Relaxed point defects in Ru3Ti4 (R-3)

Each is one defect in a periodic cell, named by the atoms that it adds and removes. Nearby atoms may have rearranged, and its site needn't be the most stable one. Unless it was free, the lattice is the bulk crystal's, which may come from another functional.

One Ti vacancy (Ru36Ti47, net moment 2.7 μB), relaxed in r2SCAN:
83
Lattice="-5.778 3.335 -8.8995 11.5587 0.0013 -0.0012 23.1154 -13.3503 3.5537" pbc="T T T"
Ti 0.001 0.004 -7.993
Ru 4.139 1.449 -8.014
Ru -3.317 2.867 -8.012
Ti 5.779 -3.334 -7.121
Ti 9.884 -1.923 -7.114
Ti 2.507 -0.478 -7.114
Ti 6.612 0.93 -7.129
Ti -0.829 2.417 -7.113
Ru 15.697 -5.248 -6.23
Ru 8.246 -3.811 -6.224
Ru 12.381 -2.362 -6.23
Ru 4.957 -0.954 -6.224
Ru 9.099 0.48 -6.23
Ru 1.643 1.898 -6.228
Ti 18.166 -5.756 -5.355
Ti 21.438 -8.622 -5.349
Ti 14.084 -7.153 -5.349
Ti 10.732 -4.247 -5.333
Ti 14.814 -2.851 -5.339
Ti 7.459 -1.381 -5.339
Ti 4.095 1.413 -5.33
Ti 0.002 0.004 -5.236
Ru 23.941 -9.05 -4.464
Ru 16.516 -7.642 -4.458
Ru 20.651 -6.193 -4.464
Ru 13.2 -4.755 -4.459
Ti 5.778 -3.329 -4.452
Ru 6.616 0.966 -4.456
Ru 9.91 -1.899 -4.447
Ru 2.476 -0.47 -4.445
Ti 26.39 -9.526 -3.574
Ti 19.013 -8.081 -3.574
Ti 11.56 -6.671 -3.566
Ti 15.656 -5.268 -3.564
Ti 8.299 -3.811 -3.55
Ti 12.361 -2.319 -3.535
Ti 4.937 -0.906 -3.547
Ti 9.145 0.475 -3.533
Ti 17.337 -10.008 -2.694
Ru 21.469 -8.573 -2.668
Ru 14.029 -7.144 -2.665
Ru 18.162 -5.708 -2.686
Ru 10.737 -4.272 -2.662
Ru 14.855 -2.844 -2.682
Ru 7.442 -1.423 -2.68
Ti 19.849 -10.506 -1.777
Ti 23.964 -9.101 -1.784
Ti 16.5 -7.586 -1.78
Ti 20.602 -6.182 -1.79
Ti 13.235 -4.722 -1.796
Ti 5.78 -3.328 -1.779
Ti 9.946 -1.849 -1.812
Ti 2.416 -0.464 -1.81
Ru 22.292 -10.965 -0.891
Ru 26.42 -9.545 -0.902
Ru 18.982 -8.109 -0.905
Ti 11.559 -6.67 -0.894
Ru 15.693 -5.229 -0.884
Ru 8.256 -3.794 -0.886
Ru 12.384 -2.373 -0.898
Ru 4.944 -0.954 -0.887
Ti 0 0.007 -0.105
Ti 24.73 -11.489 0.023
Ti 17.337 -10.012 -0.009
Ti 21.441 -8.616 0.007
Ti 14.074 -7.156 0.001
Ti 18.176 -5.752 -0.009
Ti 10.712 -4.237 -0.005
Ti 14.827 -2.832 -0.012
Ti 7.465 -1.401 -0.012
Ru 27.234 -11.915 0.892
Ru 19.821 -10.494 0.893
Ru 23.938 -9.066 0.874
Ru 16.513 -7.63 0.897
Ru 20.646 -6.195 0.876
Ru 13.206 -4.766 0.88
Ti 22.315 -11.019 1.746
Ti 29.739 -12.432 1.758
Ti 26.377 -9.528 1.761
Ti 19.02 -8.071 1.775
Ru 32.2 -12.868 2.656
Ru 24.766 -11.44 2.658
Ti 17.339 -10.011 2.664

One Ru vacancy (Ru35Ti48, net moment 0.8 μB), relaxed in r2SCAN:
83
Lattice="-5.778 3.335 -8.8995 11.5587 0.0013 -0.0012 23.1154 -13.3503 3.5537" pbc="T T T"
Ru 4.138 1.445 -8
Ru -3.311 2.865 -8.001
Ti 17.34 -3.344 -7.121
Ti 9.879 -1.941 -7.12
Ti 2.517 -0.484 -7.117
Ti 6.618 0.918 -7.133
Ti -0.838 2.421 -7.115
Ti 11.574 -6.681 -6.23
Ru 15.688 -5.239 -6.229
Ru 8.243 -3.821 -6.218
Ru 12.383 -2.379 -6.243
Ru 4.955 -0.963 -6.222
Ru 9.092 0.473 -6.242
Ru 1.652 1.906 -6.24
Ti 17.321 -9.963 -5.345
Ti 21.441 -8.615 -5.339
Ti 14.122 -7.18 -5.322
Ti 18.134 -5.82 -5.322
Ti 10.723 -4.255 -5.338
Ti 14.821 -2.856 -5.344
Ti 7.457 -1.406 -5.348
Ti 0 0 -5.335
Ti 4.097 1.404 -5.34
Ru 23.94 -9.054 -4.465
Ru 20.647 -6.204 -4.465
Ru 13.206 -4.779 -4.463
Ti 17.331 -3.364 -4.456
Ru 6.607 0.964 -4.468
Ru 9.914 -1.902 -4.443
Ru 2.468 -0.475 -4.44
Ti 26.385 -9.499 -3.588
Ti 18.994 -8.06 -3.585
Ti 11.561 -6.678 -3.565
Ti 15.675 -5.337 -3.585
Ti 8.293 -3.83 -3.563
Ti 12.396 -2.423 -3.565
Ti 4.942 -0.921 -3.562
Ti 9.046 0.489 -3.566
Ti 28.901 -10.022 -2.67
Ru 21.463 -8.577 -2.666
Ru 14.015 -7.15 -2.655
Ru 18.17 -5.711 -2.675
Ru 10.735 -4.299 -2.661
Ru 14.872 -2.873 -2.686
Ru 7.416 -1.442 -2.693
Ti -0.002 0.008 -2.649
Ti 19.855 -10.495 -1.784
Ti 23.951 -9.104 -1.783
Ti 16.497 -7.575 -1.816
Ti 20.605 -6.193 -1.784
Ti 13.243 -4.736 -1.789
Ti 17.335 -3.34 -1.785
Ti 9.878 -1.937 -1.778
Ti 2.518 -0.486 -1.776
Ru 22.294 -10.977 -0.876
Ru 26.429 -9.537 -0.908
Ru 18.979 -8.112 -0.906
Ti 23.11 -6.675 -0.887
Ru 15.692 -5.243 -0.888
Ru 8.252 -3.802 -0.878
Ru 12.382 -2.367 -0.902
Ru 4.955 -0.963 -0.884
Ti 24.797 -11.409 -0.007
Ti 17.336 -10.006 -0.004
Ti 21.436 -8.622 0.002
Ti 14.072 -7.167 0.006
Ti 18.173 -5.763 -0.007
Ti 10.723 -4.247 0.004
Ti 14.823 -2.85 -0.009
Ti 7.455 -1.403 -0.004
Ru 27.26 -11.916 0.887
Ru 19.808 -10.489 0.897
Ru 23.938 -9.055 0.882
Ru 16.511 -7.637 0.888
Ru 20.644 -6.196 0.873
Ru 13.203 -4.772 0.878
Ti 17.338 -3.338 0.888
Ti 29.732 -12.432 1.766
Ti 22.276 -10.928 1.847
Ti 26.38 -9.524 1.776
Ti 19.017 -8.081 1.774
Ru 32.193 -12.884 2.644
Ru 24.775 -11.448 2.649
